Relaxed surfaces of HfSnPt6 (R-3m)

Miller indices refer to the conventional cell with roughly a = 5.7 Å, c = 27.8 Å. A slab's termination, or an adsorbate's site, needn't be the most stable one. Unless it was free, the lattice is the bulk crystal's, which may come from another functional.

A (0001) slab (2 Hf, 12 Pt and 2 Sn atoms), relaxed in RPBE:
16
Lattice="5.7581 0 0 -2.8791 4.9867 0 0 0 22.0818" pbc="T T F"
Sn 0 0 7.318
Pt -1.415 2.507 7.591
Pt 1.415 2.507 7.591
Pt 0 4.959 7.591
Hf 0 3.324 9.841
Pt 1.448 0.836 9.904
Pt 4.31 0.836 9.904
Pt 2.879 3.315 9.904
Pt 0 1.672 12.178
Hf 2.879 1.662 12.241
Pt -1.431 4.151 12.178
Pt 1.431 4.151 12.178
Pt 2.879 0.028 14.491
Pt 1.464 2.479 14.491
Pt 4.294 2.479 14.491
Sn 0 0 14.764

A (0001) slab with H added as an adsorbate (1 H, 6 Hf, 36 Pt and 6 Sn atoms), relaxed in RPBE with the first 24 atoms held:
49
Lattice="0 9.9734 0 -8.6372 4.9867 0 0 0 22.0818" pbc="T T F"
Sn 0 0 6.068
Sn -2.879 4.987 6.068
Sn -5.758 9.973 6.068
Pt -4.343 2.507 6.341
Pt -1.415 2.507 6.341
Pt -5.758 4.959 6.341
Pt 0 4.959 6.341
Pt -7.222 7.494 6.341
Pt -4.294 7.494 6.341
Pt -1.464 7.494 6.341
Pt -2.879 9.945 6.341
Pt -7.173 12.481 6.341
Hf -5.758 3.324 8.591
Hf 0 3.324 8.591
Hf -2.879 8.311 8.591
Pt -1.448 0.836 8.654
Pt -2.879 3.315 8.654
Pt -7.189 5.823 8.654
Pt -4.327 5.823 8.654
Pt -1.431 5.823 8.654
Pt -5.758 8.301 8.654
Pt 0 8.301 8.654
Pt -7.206 10.809 8.654
Pt -4.31 10.809 8.654
Pt -0.005 1.674 10.929
Pt -4.327 4.146 10.93
Pt -1.432 4.146 10.93
Pt -7.188 4.15 10.93
Pt -2.879 6.661 10.931
Pt -7.208 9.137 10.931
Pt -4.307 9.141 10.93
Pt -1.452 9.141 10.929
Pt -5.754 11.647 10.93
Hf -2.879 1.662 10.973
Hf -5.759 6.649 10.986
Hf 0 6.65 10.986
Pt -5.734 5.015 13.248
Pt -0.026 5.017 13.249
Pt -7.187 7.444 13.249
Pt -4.358 7.487 13.249
Pt -1.403 7.489 13.249
Pt -7.21 12.432 13.248
Pt -4.298 2.482 13.273
Pt -1.46 2.483 13.273
Pt -2.881 9.996 13.273
Sn -8.589 4.959 13.461
Sn -2.88 5.045 13.463
Sn -5.809 9.945 13.463
H -2.88 1.663 14.224

A (0001) slab with H added as an adsorbate (1 H, 6 Hf, 36 Pt and 6 Sn atoms), relaxed in RPBE with the first 24 atoms held:
49
Lattice="0 9.9734 0 -8.6372 4.9867 0 0 0 22.0818" pbc="T T F"
Sn 0 0 6.068
Sn -2.879 4.987 6.068
Sn -5.758 9.973 6.068
Pt -4.343 2.507 6.341
Pt -1.415 2.507 6.341
Pt -5.758 4.959 6.341
Pt 0 4.959 6.341
Pt -7.222 7.494 6.341
Pt -4.294 7.494 6.341
Pt -1.464 7.494 6.341
Pt -2.879 9.945 6.341
Pt -7.173 12.481 6.341
Hf -5.758 3.324 8.591
Hf 0 3.324 8.591
Hf -2.879 8.311 8.591
Pt -1.448 0.836 8.654
Pt -2.879 3.315 8.654
Pt -7.189 5.823 8.654
Pt -4.327 5.823 8.654
Pt -1.431 5.823 8.654
Pt -5.758 8.301 8.654
Pt 0 8.301 8.654
Pt -7.206 10.809 8.654
Pt -4.31 10.809 8.654
Pt -4.321 4.144 10.929
Pt -1.416 4.143 10.934
Pt -8.608 6.659 10.945
Pt -2.872 6.657 10.929
Pt -7.191 9.11 10.945
Pt -4.308 9.141 10.924
Pt -1.45 9.144 10.927
Pt -5.766 11.644 10.927
Pt -7.19 14.122 10.924
Hf -2.873 1.663 10.985
Hf -5.75 6.644 10.973
Hf -8.634 11.631 10.985
Pt -4.3 2.491 13.242
Pt -5.75 5.013 13.221
Pt -4.341 7.468 13.219
Pt -1.43 7.463 13.243
Pt -2.911 10.006 13.244
Pt -7.243 12.484 13.245
Pt -1.474 2.475 13.254
Pt -7.191 7.473 13.338
Pt -8.632 10.013 13.254
Sn -2.857 4.976 13.472
Sn -5.78 10.024 13.454
Sn -0.054 9.969 13.453
H -6.693 7.193 14.823

A (0001) slab with OH added as an adsorbate (1 H, 6 Hf, 1 O, 36 Pt and 6 Sn atoms), relaxed in RPBE with the first 24 atoms held:
50
Lattice="0 9.9734 0 -8.6372 4.9867 0 0 0 22.0818" pbc="T T F"
Sn 0 0 6.068
Sn -2.879 4.987 6.068
Sn -5.758 9.973 6.068
Pt -4.343 2.507 6.341
Pt -1.415 2.507 6.341
Pt -5.758 4.959 6.341
Pt 0 4.959 6.341
Pt -7.222 7.494 6.341
Pt -4.294 7.494 6.341
Pt -1.464 7.494 6.341
Pt -2.879 9.945 6.341
Pt -7.173 12.481 6.341
Hf -5.758 3.324 8.591
Hf 0 3.324 8.591
Hf -2.879 8.311 8.591
Pt -1.448 0.836 8.654
Pt -2.879 3.315 8.654
Pt -7.189 5.823 8.654
Pt -4.327 5.823 8.654
Pt -1.431 5.823 8.654
Pt -5.758 8.301 8.654
Pt 0 8.301 8.654
Pt -7.206 10.809 8.654
Pt -4.31 10.809 8.654
Pt -0.002 1.67 10.915
Pt -4.322 4.145 10.93
Pt -7.191 4.155 10.914
Pt -1.428 4.159 10.928
Pt -2.888 6.658 10.929
Pt -7.204 9.14 10.926
Pt -4.314 9.14 10.932
Pt -1.446 9.136 10.912
Pt -5.757 11.645 10.928
Hf -2.871 1.658 10.994
Hf -5.767 6.645 10.994
Hf 0 6.659 10.992
Pt -1.45 2.47 13.222
Pt -5.791 5.011 13.228
Pt -7.203 7.426 13.226
Pt -4.359 7.476 13.232
Pt -1.407 7.486 13.225
Pt -8.616 10.01 13.227
Pt -2.809 9.993 13.226
Pt -4.299 12.432 13.231
Pt -7.248 12.507 13.225
Sn -2.884 4.989 13.491
Sn -5.752 9.976 13.494
Sn -0.011 0.013 13.968
O -0.08 10 15.998
H -7.829 5.131 16.374

A (0001) slab with OH added as an adsorbate (1 H, 6 Hf, 1 O, 36 Pt and 6 Sn atoms), relaxed in RPBE with the first 24 atoms held:
50
Lattice="0 9.9734 0 -8.6372 4.9867 0 0 0 22.0818" pbc="T T F"
Sn 0 0 6.068
Sn -2.879 4.987 6.068
Sn -5.758 9.973 6.068
Pt -4.343 2.507 6.341
Pt -1.415 2.507 6.341
Pt -5.758 4.959 6.341
Pt 0 4.959 6.341
Pt -7.222 7.494 6.341
Pt -4.294 7.494 6.341
Pt -1.464 7.494 6.341
Pt -2.879 9.945 6.341
Pt -7.173 12.481 6.341
Hf -5.758 3.324 8.591
Hf 0 3.324 8.591
Hf -2.879 8.311 8.591
Pt -1.448 0.836 8.654
Pt -2.879 3.315 8.654
Pt -7.189 5.823 8.654
Pt -4.327 5.823 8.654
Pt -1.431 5.823 8.654
Pt -5.758 8.301 8.654
Pt 0 8.301 8.654
Pt -7.206 10.809 8.654
Pt -4.31 10.809 8.654
Pt -4.324 4.147 10.923
Pt -1.423 4.146 10.929
Pt -2.875 6.658 10.923
Pt -4.31 9.143 10.921
Pt -1.453 9.142 10.926
Pt -5.764 11.648 10.926
Pt -7.194 14.121 10.921
Hf -2.878 1.663 10.98
Hf 0 6.647 10.98
Pt -8.606 6.658 10.955
Hf -5.763 6.652 10.982
Pt -7.19 9.111 10.955
Pt -4.303 2.505 13.241
Pt -1.491 2.475 13.234
Pt -5.765 5.011 13.209
Pt -0.01 5.041 13.234
Pt -4.343 7.474 13.209
Pt -1.442 7.461 13.241
Pt -2.917 10.007 13.243
Pt -7.246 12.483 13.243
Pt -7.242 7.506 13.306
Sn -2.873 4.983 13.477
Sn -0.067 9.948 13.465
Sn -5.77 10.044 13.465
O -7.138 7.445 15.361
H -6.323 6.975 15.612

A (0001) slab (6 Hf, 36 Pt and 6 Sn atoms), relaxed in RPBE with the first 24 atoms held:
48
Lattice="0 9.9734 0 -8.6372 4.9867 0 0 0 22.0818" pbc="T T F"
Sn 0 0 6.068
Sn -2.879 4.987 6.068
Sn -5.758 9.973 6.068
Pt -4.343 2.507 6.341
Pt -1.415 2.507 6.341
Pt -5.758 4.959 6.341
Pt 0 4.959 6.341
Pt -7.222 7.494 6.341
Pt -4.294 7.494 6.341
Pt -1.464 7.494 6.341
Pt -2.879 9.945 6.341
Pt -7.173 12.481 6.341
Hf -5.758 3.324 8.591
Hf 0 3.324 8.591
Hf -2.879 8.311 8.591
Pt -1.448 0.836 8.654
Pt -2.879 3.315 8.654
Pt -7.189 5.823 8.654
Pt -4.327 5.823 8.654
Pt -1.431 5.823 8.654
Pt -5.758 8.301 8.654
Pt 0 8.301 8.654
Pt -7.206 10.809 8.654
Pt -4.31 10.809 8.654
Pt -0.001 1.672 10.929
Pt -4.326 4.149 10.927
Pt -7.189 4.151 10.928
Pt -1.431 4.153 10.927
Pt -2.881 6.658 10.927
Pt -7.206 9.138 10.927
Pt -4.311 9.138 10.927
Pt -1.448 9.137 10.929
Pt -5.759 11.645 10.927
Hf -2.879 1.662 10.988
Hf -5.759 6.649 10.988
Hf -0.001 6.65 10.988
Pt -1.468 2.484 13.238
Pt -5.753 5.016 13.238
Pt -7.175 7.464 13.238
Pt -4.347 7.471 13.238
Pt -1.418 7.462 13.238
Pt -8.634 10.002 13.238
Pt -2.876 10.002 13.238
Pt -4.297 12.449 13.238
Pt -7.224 12.455 13.237
Sn 0 0.001 13.51
Sn -2.88 4.988 13.507
Sn -5.76 9.974 13.507
